Relaxed structures: bilayer MnGeTe3

The layers stand free in vacuum.

One layer alone (2 Ge, 2 Mn and 6 Te atoms), relaxed in r2SCAN+rVV10:
10
Lattice="6.8977 0 0 -3.4488 5.9736 0 0 0 25.92" pbc="T T F"
Te 2.193 0.184 14.608
Te 5.642 1.807 14.608
Te 2.512 3.982 14.608
Ge 0 3.982 15.195
Mn 0 0 16.4
Mn 3.449 1.991 16.398
Ge 0 3.982 17.604
Te 4.703 0.185 18.192
Te 1.258 1.809 18.192
Te 4.386 3.98 18.192
